Relaxed surfaces of GaAs (F-43m)

Miller indices refer to the conventional cell with roughly a = 5.7 Å. A slab's termination, or an adsorbate's site, needn't be the most stable one. Unless it was free, the lattice is the bulk crystal's, which may come from another functional.

A (110) slab (11 As and 11 Ga atoms), relaxed in r2SCAN+rVV10 with the first 6 atoms held:
22
Lattice="3.9922 0 0 0 5.6459 0 0 0 33.9011" pbc="T T F"
Ga 0 0 14.954
As 1.996 1.411 14.954
Ga 1.996 2.823 16.951
As 0 4.234 16.951
Ga 0 0 18.947
As 1.996 1.411 18.947
As 1.996 1.579 6.729
Ga 0 0.397 7.41
Ga 1.996 2.793 8.879
As 0 4.212 8.981
As 1.996 1.419 10.936
Ga 0 5.644 10.986
Ga 1.996 2.815 12.947
As 0 4.226 12.968
As 0 4.226 20.933
Ga 1.996 2.815 20.954
Ga 0 5.644 22.915
As 1.996 1.419 22.965
As 0 4.212 24.92
Ga 1.996 2.793 25.023
Ga 0 0.397 26.491
As 1.996 1.579 27.172
